Relaxed surfaces of LiTl3O2 (C2/m)

Miller indices refer to the conventional cell with roughly a = 11.8 Å, b = 4.8 Å, c = 8.9 Å, beta = 109.0°. A slab's termination, or an adsorbate's site, needn't be the most stable one. Unless it was free, the lattice is the bulk crystal's, which may come from another functional.

A (11-1) slab (6 Li, 12 O and 18 Tl atoms), relaxed in r2SCAN+rVV10 with the first 16 atoms held:
36
Lattice="6.2021 0 0 1.6401 8.7485 0 0 0 29.5973" pbc="T T F"
O 2.817 0.992 12.476
Tl 2.875 7.695 12.604
Tl 6.808 4.963 12.696
O 5.226 2.918 12.823
Li 3.483 2.437 13.71
Tl 5.846 8.376 13.801
O 2.05 3.76 13.975
Tl 0.813 1.706 14.282
Tl 5.049 4.158 15.316
O 3.812 2.104 15.622
Tl 1.657 6.236 15.796
Li 2.379 3.427 15.887
O 0.636 2.946 16.774
Tl 5.256 0.901 16.902
Tl 4.628 6.917 16.993
O 3.046 4.872 17.121
Tl 0.056 0.273 7.035
Tl 3.086 1.837 8.013
O 4.562 0.171 8.633
O 1.443 0.345 8.971
Tl 4.711 7.592 9.768
Li 7.624 8.651 9.794
Tl 1.245 2.04 10.91
O 5.94 0.229 11.597
Li 4.596 1.451 11.779
Tl 3.711 4.419 11.779
Tl 2.152 1.445 17.819
Li 1.267 4.413 17.818
O 6.125 5.635 18.001
Tl 4.618 3.824 18.687
Li 6.081 5.961 19.803
Tl 2.791 7.02 19.83
O 4.42 5.519 20.626
O 1.3 5.693 20.964
Tl 2.777 4.027 21.585
Tl 5.806 5.591 22.562

A (11-1) slab (6 Li, 12 O and 18 Tl atoms), relaxed in r2SCAN+rVV10 with the first 12 atoms held:
36
Lattice="6.2021 0 0 1.6401 8.7485 0 0 0 26.26" pbc="T T F"
Tl 5.049 4.158 11.498
O 3.812 2.104 11.805
Tl 1.657 6.236 11.978
Li 2.379 3.427 12.069
O 0.636 2.946 12.957
Tl 5.256 0.901 13.084
Tl 4.628 6.917 13.176
O 3.046 4.872 13.303
Li 1.303 4.392 14.191
Tl 2.025 1.583 14.282
O 6.072 5.715 14.455
Tl 4.835 3.661 14.762
Tl 1.368 1.641 7.029
Li 4.709 1.399 7.984
Tl 3.423 4.247 7.973
O 6.099 0.166 8.094
O 2.954 0.851 8.621
Tl 6.598 4.839 8.802
Tl 3.138 7.515 8.796
O 5.117 2.972 8.983
Tl 6.077 8.161 9.83
Li 3.497 2.268 9.951
O 2.054 3.65 9.992
Tl 0.809 1.638 10.428
Tl 2.873 6.181 15.832
O 1.628 4.169 16.268
Li 6.387 5.55 16.309
Tl 5.448 8.406 16.43
O 4.767 4.846 17.277
Tl 0.544 0.304 17.464
Tl 3.286 2.98 17.458
O 6.93 6.967 17.639
O 3.785 7.652 18.166
Tl 6.461 3.572 18.287
Li 5.175 6.42 18.276
Tl 2.314 6.178 19.231
